Relaxed structures: amorphous Sn44Ge26Zn25In5 oxide

A learned potential made each cell by melting and quenching, and DFT then relaxed it at 0 K.

A cell of the glass, with its volume free (Ge9In2O62Sn16Zn9), relaxed in r2SCAN+rVV10:
98
Lattice="10.6244 0 0 0 10.6244 0 0 0 10.6244" pbc="T T T"
In 1.749 0.716 0.119
O 2.122 9.246 0.287
O 1.666 6.187 0.361
O 5.355 9.701 0.41
O 9.969 5.086 0.506
O 4.195 7.415 0.455
O 4.219 4.719 0.565
O 10.261 0.354 0.698
O 4.96 2.136 0.666
O 6.595 6.612 0.795
O 9.831 7.654 1.008
O 1.745 2.624 1.059
Ge 8.04 7.656 1.305
Sn 3.778 9.049 1.574
O 3.176 0.327 1.848
Sn 5.658 5.169 1.911
O 7.29 4.038 2.034
O 7.869 9.169 2.223
Zn 9.874 9.784 2.246
O 9.776 2.896 2.261
Sn 9.241 4.895 2.309
Sn 4.397 1.772 2.567
O 8.244 6.574 2.785
O 2.784 7.598 2.779
O 6.179 1.005 2.931
Sn 1.07 2.301 2.961
O 4.59 3.765 3.084
O 0.502 0.406 3.302
In 7.851 2.39 3.314
O 4.948 8.91 3.326
O 0.151 5.951 3.455
O 5.704 6.219 3.599
Ge 1.222 7.363 3.637
O 10.577 8.544 3.634
O 8.577 0.405 3.693
O 1.665 4.109 3.74
Sn 6.76 9.866 3.796
O 3.002 1.928 4.027
O 8.807 4.382 4.265
Sn 4.148 7.25 4.447
Zn 9.217 7.32 4.393
Zn 6.904 4.965 4.745
Ge 10.008 0.635 4.801
O 0.067 2.344 4.796
Sn 3.37 3.827 4.846
O 6.606 3.016 4.944
O 7.701 8.452 4.99
Sn 0.07 4.395 5.164
O 2.155 7.242 5.17
O 5.928 0.051 5.582
O 4.237 5.504 5.571
O 0.203 10.114 5.924
O 10.163 6.239 6.015
O 8.745 1.088 6.058
O 5.008 8.064 6.055
O 3.034 10.398 6.151
O 1.829 4.423 6.322
Sn 6.139 1.885 6.489
O 4.325 3.067 6.564
O 7.03 5.708 6.575
Sn 6.959 7.742 6.672
Ge 1.514 0.148 6.862
O 9.676 3.859 6.894
Zn 1.433 6.352 6.905
Sn 4.669 9.807 7.108
O 1.066 1.823 7.195
Zn 5.142 5.081 7.311
Sn 9.613 1.983 7.562
Zn 2.544 3.014 7.651
Sn 9.028 5.579 7.724
O 7.549 2.564 7.828
O 8.604 7.556 7.765
O 5.354 0.852 8.017
O 6.287 8.934 8.111
O 2.425 7.171 8.35
O 1.345 10.287 8.555
O 9.037 0.345 8.819
O 0.08 5.646 8.819
O 5.043 6.365 8.801
O 3.781 9.281 8.851
Zn 9.14 9.02 9.001
O 5.406 3.549 9.072
Ge 2.015 8.747 9.168
O 2.698 4.17 9.274
O 7.874 4.902 9.254
Ge 7.143 3.343 9.372
O 0.257 8.184 9.366
O 3.173 1.689 9.466
O 10.259 2.531 9.492
Zn 4.882 0.522 9.881
Sn 3.305 6.069 9.871
Sn 5.809 8.008 9.907
Ge 4 3.167 10.192
Ge 9.226 1.313 10.31
O 7.763 8.419 10.272
Zn 0.775 3.931 10.427
Ge 0.067 6.654 10.382
O 7.687 2.148 10.607

A cell of the glass, with its volume free (Ge10In2O64Sn16Zn9), relaxed in r2SCAN+rVV10:
101
Lattice="10.7256 0 0 0 10.7256 0 0 0 10.7256" pbc="T T T"
O 5.687 3.347 0.013
Zn 9.732 0.94 0.052
Sn 2.068 5.054 0.093
Sn 4.747 6.704 0.217
O 8.797 5.462 0.446
Zn 1.489 8.242 0.38
O 3.465 0.968 0.716
O 0.67 1.826 0.785
O 2.856 3.404 0.805
O 2.757 6.839 0.827
O 1.488 10.134 0.8
Zn 7.945 3.709 0.89
O 6.349 10.292 1.127
Ge 4.525 3.48 1.331
Ge 7.216 8.812 1.443
O 0.068 7.666 1.507
O 9.347 10.48 1.721
O 0.831 4.746 1.755
O 4.467 5.238 1.809
Zn 10.026 5.946 1.8
O 5.762 7.61 1.817
O 3.864 9.396 1.806
O 9.14 2.555 2.236
Sn 2.551 0.102 2.425
O 6.878 4.302 2.407
Sn 0.425 2.915 2.491
O 8.205 8.174 2.735
O 4.651 2.632 2.868
Sn 10.255 8.894 2.884
Ge 4.699 8.433 3.001
Ge 8.848 0.854 3.053
O 2.03 1.893 3.256
Zn 6.496 2.61 3.38
O 9.236 5.623 3.549
O 7.221 0.897 3.666
In 3.619 5.435 3.68
O 1.252 9.835 3.666
O 3.461 7.595 3.856
Sn 7.333 5.34 4.028
O 3.815 0.167 4.147
O 10.213 1.459 4.095
O 5.903 9.066 4.108
O 9.294 9.96 4.308
O 0.246 3.82 4.378
O 5.524 6.074 4.477
O 0.054 7.67 4.475
Zn 7.846 8.718 4.697
O 7.538 3.491 4.915
Sn 3.175 1.945 4.958
Sn 10.649 5.764 5.044
Zn 1.933 8.053 4.982
O 3.509 3.881 5.12
O 1.998 5.911 5.108
Sn 9.389 2.903 5.374
O 7.964 6.877 5.506
Sn 5.376 10.467 5.468
In 0.232 10.624 5.563
Zn 5.074 7.055 6.097
O 7.248 10.176 6.121
O 1.755 1.3 6.272
O 4.662 1.379 6.305
O 9.47 4.646 6.385
O 4.695 8.965 6.632
O 9.851 1.481 6.688
O 1.645 9.024 6.687
Sn 2.863 4.904 6.816
O 9.732 9.408 7.036
O 0.157 6.438 7.075
O 1.168 3.981 7.204
O 6.125 5.689 7.245
Ge 7.666 6.492 7.203
O 3.49 6.752 7.219
Ge 8.075 9.703 7.601
O 4.141 3.662 7.746
O 7.408 8.097 7.941
Sn 0.631 2.051 7.974
Ge 10.434 4.877 8.114
Sn 0.21 8.162 8.06
Sn 3.314 8.705 8.086
Zn 3.993 1.672 8.217
O 6.92 3.051 8.269
O 8.657 5.735 8.477
O 8.099 0.202 8.811
O 10.016 3.293 8.803
Sn 5.603 4.445 8.906
O 3.236 10.505 9.088
O 2.284 2.17 9.159
O 1.791 8.137 9.212
O 0.346 0.46 9.29
O 5.534 0.884 9.303
Ge 7.136 1.656 9.287
O 0.755 5.527 9.458
O 9.752 7.828 9.581
O 3.887 5.372 9.704
O 4.633 8.419 9.8
O 6.464 6.001 9.994
Ge 8.362 6.74 10.047
Ge 1.833 0.86 10.376
O 7.558 8.219 10.616
Sn 4.724 10.3 10.633
O 8.095 1.98 10.693

A cell of the glass, with its volume free (Ge9In2O62Sn16Zn9), relaxed in r2SCAN+rVV10:
98
Lattice="10.6371 0 0 0 10.6371 0 0 0 10.6371" pbc="T T T"
O 0.508 5.263 0.135
O 5.47 0.051 0.21
O 9.944 7.923 0.274
Ge 6.164 7.226 0.363
O 2.088 7.664 0.399
O 0.674 10.048 0.581
O 2.875 3.304 0.707
Sn 9.301 6.078 0.696
O 5.574 2.817 0.802
Zn 6.801 1.236 0.936
Sn 3.398 9.12 1.123
O 8.552 4.336 1.166
O 3.035 0.473 1.269
Sn 1.183 1.251 1.403
Sn 4.457 4.341 1.424
O 7.592 7.139 1.423
O 9.671 1.331 1.47
Zn 1.678 6.101 1.52
O 5 7.923 1.684
Zn 0.283 8.51 2.081
Zn 9.341 3.141 2.354
O 3.323 5.704 2.373
O 0.751 3.065 2.466
O 5.947 5.167 2.456
O 10.544 6.361 2.463
O 7.532 0.621 2.66
O 2.149 8.495 2.723
Ge 9.371 0.213 2.874
O 9.255 9.107 2.912
O 0.666 0.216 3.154
Zn 7.81 7.884 3.273
Sn 4.944 6.55 3.44
O 7.89 3.201 3.709
O 3.414 3.252 3.687
Ge 1.705 3.508 3.868
O 4.098 9.817 3.883
O 8.501 6.184 4.033
O 5.61 1.738 4.16
Ge 7.42 1.53 4.258
Ge 10.296 5.943 4.255
Ge 2.81 8.751 4.338
O 9.301 1.158 4.401
O 1.375 5.153 4.405
O 6.239 7.755 4.519
O 3.551 7.19 4.786
O 5.589 5.101 4.94
O 0.261 7.417 4.944
Sn 7.6 4.693 5.052
O 1.031 2.565 5.2
Sn 4.763 3.227 5.224
In 0.671 0.486 5.298
O 9.689 4.534 5.432
In 5.128 10.616 5.434
O 7.22 0.151 5.453
O 1.918 9.44 5.676
Zn 2.614 5.804 5.876
O 6.775 3.047 6.134
O 3.985 1.59 6.28
O 10.069 9.79 6.331
O 3.642 4.304 6.515
Sn 6.133 7.555 6.589
Sn 10.502 3.159 6.835
O 7.386 5.877 6.778
Sn 0.441 8.129 6.77
O 5.054 9.248 7.035
O 9.103 1.666 7.188
O 2.09 7.059 7.198
O 7.789 8.444 7.152
Sn 8.353 10.315 7.168
O 1.264 1.346 7.35
Ge 2.957 1.602 7.745
O 4.775 6.654 7.734
O 8.912 4.034 7.949
O 1.015 4.25 7.919
O 10.021 6.813 7.854
Sn 7.404 2.542 8.035
O 6.733 0.573 8.077
Ge 8.648 5.812 8.052
Sn 4.462 4.792 8.332
O 1.046 8.84 8.66
O 3.3 3.014 8.793
O 6.067 3.791 8.77
O 3.753 0.521 8.857
Sn 5.405 9.881 9.008
Sn 2.582 7.438 9.086
O 9.292 10.281 9.156
O 2.958 5.496 9.467
O 8.056 5.896 9.69
O 6.509 8.28 9.652
Sn 1.611 3.909 9.795
O 3.903 8.733 9.776
Ge 10.486 9.229 9.903
Zn 9.575 1.444 10.012
O 7.849 2.208 10.007
O 0.745 2.112 10.221
Zn 4.12 1.621 10.624
Zn 7.036 4.087 10.609
O 5.393 5.639 10.556

A cell of the glass, with its volume free (Ge10In2O64Sn16Zn9), relaxed in r2SCAN+rVV10:
101
Lattice="10.8416 0 0 0 10.8416 0 0 0 10.8416" pbc="T T T"
O 1.716 6.091 0.072
O 0.238 3.009 0.176
Zn 0.622 10.055 0.207
O 5.288 2.689 0.43
Sn 6.723 8.561 0.433
O 7.032 5.033 0.509
Sn 2.088 1.802 0.621
O 10.058 5.734 0.688
O 10.809 8.384 0.838
Ge 4.316 4.031 0.956
O 8.025 10.084 0.953
O 8.283 2.641 1.183
Ge 4.94 0.449 1.286
O 2.649 3.544 1.265
Ge 9.936 2.005 1.363
Zn 0.718 4.713 1.604
O 3.886 7.516 1.723
O 5.479 9.606 1.656
O 3.235 0.578 1.831
O 0.637 1.022 1.821
Zn 8.302 5.786 1.863
O 6.924 7.458 2.099
O 10.372 3.426 2.588
O 4.751 4.522 2.569
O 5.484 1.362 2.734
Ge 8.46 10.372 2.682
O 2.221 5.428 2.785
Zn 10.655 7.866 2.773
O 9.181 1.138 2.878
Ge 2.84 7.058 3.052
O 9.957 9.596 3.111
O 9.512 6.503 3.37
O 1.605 8.192 3.45
Sn 5.673 8.368 3.489
Zn 6.13 3.392 3.614
O 7.723 4.657 3.573
O 2.774 2.628 3.834
O 7.227 9.898 3.815
Sn 3.838 0.848 3.941
Ge 3.335 4.325 3.866
In 0.183 0.395 3.966
Sn 9.135 3.243 4.179
O 4.332 9.688 4.198
O 4.098 6.972 4.29
O 7.487 2.099 4.46
O 2.078 0.128 4.662
O 4.785 4.132 4.939
Sn 8.337 6.359 4.945
O 6.741 7.549 5.006
Zn 2.573 9.147 5.004
O 10.618 2.217 5.111
O 2.237 4.838 5.239
Zn 1.382 3.123 5.437
O 5.058 1.42 5.487
Zn 8.027 9.383 5.581
O 9.671 10.535 5.585
O 9.023 4.614 5.854
Ge 6.915 1.486 6.022
Zn 3.213 6.24 6.201
O 9.084 7.817 6.198
O 2.306 7.935 6.414
Sn 4.412 3.063 6.633
O 6.446 3.135 6.647
O 2.548 2.262 6.686
O 6.779 10.735 6.856
O 8.535 1.937 7.003
Sn 10.097 0.572 7.257
Sn 8.03 3.968 7.528
O 3.888 4.799 7.493
O 1.124 10.44 7.587
O 7.75 6.031 7.884
O 3.708 10.135 8.041
O 4.57 1.778 8.232
O 0.283 1.985 8.208
Sn 2.108 8.712 8.217
Sn 2.502 1.081 8.305
In 9.005 7.856 8.25
Sn 5.553 0.086 8.621
O 0.685 4.753 8.638
O 9.272 10.101 8.62
O 3.01 6.846 8.709
O 6.442 4.093 8.955
O 0.095 7.589 8.982
Sn 2.646 4.824 9.056
Ge 10.77 3.321 9.289
O 9.028 3.653 9.256
O 6.929 9.69 9.54
O 7.248 1.328 9.553
O 2.5 2.854 9.555
Sn 6.684 5.994 9.628
Ge 8.362 0.004 10.019
O 1.723 0.477 10.09
O 5.403 7.506 10.105
O 8.09 7.429 10.166
O 2.288 8.857 10.229
O 4.709 0.227 10.439
O 4.177 5.217 10.485
Sn 7.143 3.11 10.564
Ge 0.139 6.958 10.657
Sn 3.43 7.288 10.668
O 9.811 0.719 10.767

A cell of the glass, with its volume free (Ge9In2O62Sn16Zn9), relaxed in r2SCAN+rVV10:
98
Lattice="10.7822 0 0 0 10.7822 0 0 0 10.7822" pbc="T T T"
O 4.058 5.313 0.035
Zn 5.216 1.021 0.316
O 9.703 4.056 0.277
Ge 8.506 5.343 0.449
O 6.014 7.25 0.429
O 0.141 9.202 0.68
O 7.554 9.314 0.709
Sn 8.599 0.254 0.78
O 7.148 1.555 0.778
O 10.309 1.506 0.888
O 4.721 10.018 0.93
O 6.901 4.412 0.95
Ge 1.708 8.249 1.247
O 2.239 1.468 1.412
O 1.073 4.295 1.426
O 4.882 2.468 1.677
Ge 10.25 3.113 1.757
Zn 4.49 6.174 1.776
O 3.411 7.804 1.755
O 8.587 6.352 1.938
Sn 7.106 7.88 2.094
O 0.751 6.982 2.227
O 1.99 9.648 2.342
Sn 6.898 2.777 2.364
In 0.517 0.352 2.481
Ge 3.458 1.989 2.557
O 9.104 0.039 2.682
O 8.777 3.407 2.685
Ge 1.577 5.408 2.699
Sn 4.091 9.452 2.806
O 5.853 6.673 3.016
O 0.337 2.35 3.209
O 3.192 5.55 3.228
O 6.122 9.356 3.26
O 8.574 8.353 3.492
O 3.866 0.569 3.594
Sn 9.857 6.821 3.589
O 5.962 3.751 3.798
O 6.986 1.291 3.932
O 2.956 3.024 3.916
O 0.324 5.074 3.901
Sn 7.8 10.242 4.127
Zn 6.666 5.479 4.189
O 0.348 10.341 4.392
O 8.553 5.737 4.648
O 3.175 8.876 4.728
Sn 1.075 3.161 4.852
Zn 3.789 4.616 4.942
Ge 1.4 9.123 4.935
O 0.5 7.557 4.953
Zn 6.26 2.487 5.261
Zn 3.615 1.082 5.481
O 5.339 5.422 5.677
O 1.757 1.546 5.881
O 2.031 4.543 6.036
O 7.808 9.624 5.966
O 10.344 3.4 6.107
Sn 8.932 4.815 6.339
O 7.435 3.522 6.425
Zn 1.206 6.345 6.351
O 4.794 2.302 6.464
O 5.401 8.089 6.611
O 1.631 9.478 6.696
Ge 5.805 6.451 6.976
O 9.859 0.498 7.117
O 7.59 6.275 7.138
Sn 3.618 8.79 7.098
O 3.959 10.731 7.134
Sn 0.984 0.524 7.419
O 10.242 5.956 7.384
O 2.663 7.041 7.391
O 7.266 1.145 7.614
Sn 8.364 10.17 7.782
In 0.626 3.879 7.931
Ge 7.76 2.79 8.021
Sn 5.102 1.292 8.176
O 9.171 3.709 8.38
O 5.013 5.761 8.435
O 10.107 8.594 8.373
O 1.236 2.095 8.652
Sn 8.817 7.016 8.656
O 7.454 8.565 8.745
O 6.292 3.08 9.008
O 4.123 8.348 9.142
O 1.754 5.021 9.183
Sn 3.172 6.479 9.301
O 1.398 10.386 9.254
O 6.016 10.753 9.417
O 3.994 1.801 9.723
O 7.587 5.644 9.685
Ge 10.738 9.525 9.748
O 9.291 10.644 9.718
Sn 5.811 4.76 10.052
Zn 2.164 1.506 10.244
Sn 5.795 8.959 10.213
O 9.728 6.557 10.381
O 1.736 7.315 10.5
Zn 0.567 5.501 10.618

A cell of the glass, with its volume free (Ge10In2O64Sn16Zn9), relaxed in r2SCAN+rVV10:
101
Lattice="10.8404 0 0 0 10.8404 0 0 0 10.8404" pbc="T T T"
O 5.574 0.999 0.066
O 5.96 7.4 0.073
O 0.703 2.138 0.303
Sn 9.697 9.4 0.307
O 8.222 1.952 0.48
O 3.644 9.333 0.588
Zn 7.326 0.277 0.726
O 3.325 2.922 1.027
Sn 9.327 5.997 0.974
O 8.502 7.871 1.089
O 2.478 6.612 1.296
Zn 9.912 1.882 1.408
O 9.973 4.064 1.386
Zn 4.838 10.524 1.425
O 0.331 8.813 1.626
O 7.541 5.555 1.837
O 6.561 9.684 1.823
O 9.539 10.821 1.768
Zn 2.298 8.966 1.854
Ge 6.925 7.971 2.084
O 5.334 3.874 2.397
Ge 4.149 2.614 2.548
O 10.529 6.415 2.563
O 5.337 7.298 2.616
O 1.887 10.804 2.626
O 4.457 0.879 2.855
O 7.734 2.778 2.958
Ge 6.97 4.311 2.954
Ge 10.488 4.002 3.116
O 1.344 4.36 3.243
Sn 1.751 6.335 3.207
Sn 10.839 10.125 3.235
O 10.294 2.252 3.394
O 7.782 7.799 3.685
O 2.398 8.148 3.75
O 3.122 2.583 3.981
O 3.516 5.603 3.994
O 9.21 4.724 4.136
Ge 5.123 6.35 4.073
Sn 2.896 0.558 4.326
Sn 9.404 6.734 4.265
O 6.47 5.237 4.398
O 6.689 0.943 4.546
Sn 8.53 1.88 4.538
O 10.274 8.569 4.476
O 9.202 10.832 4.474
O 1.041 10.698 4.929
O 0.516 6.223 4.965
Zn 2.925 4.034 5.156
O 4.288 10.117 5.339
O 5.171 7.349 5.535
Zn 3.323 8.092 5.522
Ge 5.923 10.837 5.732
Sn 8.945 9.346 5.794
O 7.792 3.17 5.927
O 10.063 2 6.148
O 8.623 7.292 6.182
O 2.622 1.361 6.288
O 4.497 4.455 6.301
Ge 0.925 5.904 6.621
Zn 6.616 6.726 6.609
O 7.121 9.781 6.576
Sn 0.708 0.699 6.696
O 1.754 4.317 6.787
O 2.588 6.725 6.851
O 5.427 1.123 7.019
In 5.997 3.231 7.056
O 10.032 5.095 7.27
O 10.2 9.979 7.256
Sn 9.182 3.259 7.406
O 0.172 7.264 7.522
O 2.018 9.935 7.532
In 3.737 0.248 7.827
O 6.978 5.11 7.766
Sn 3.413 5.049 7.891
Sn 9.152 6.711 8.26
O 0.576 1.715 8.413
O 7.524 2.308 8.38
O 7.286 7.566 8.397
O 4.4 3.355 8.608
Sn 0.736 8.886 8.563
O 4.969 9.5 8.668
Zn 6.987 9.502 8.739
O 4.572 6.357 8.978
O 9.478 3.493 9.407
O 2.245 4.87 9.612
Sn 6.477 5.908 9.625
O 2.221 7.766 9.632
O 10.006 8.135 9.575
O 3.028 1.102 9.651
Ge 1.264 1.086 9.896
Ge 7.855 2.946 9.995
O 8.466 5.798 9.983
Sn 4.313 8.179 10.002
O 8.175 10.176 10.072
O 0.59 10.29 10.088
Sn 4.502 2.518 10.362
Zn 0.323 3.871 10.378
O 6.388 3.938 10.388
O 0.116 5.867 10.56
Ge 1.805 6.295 10.572
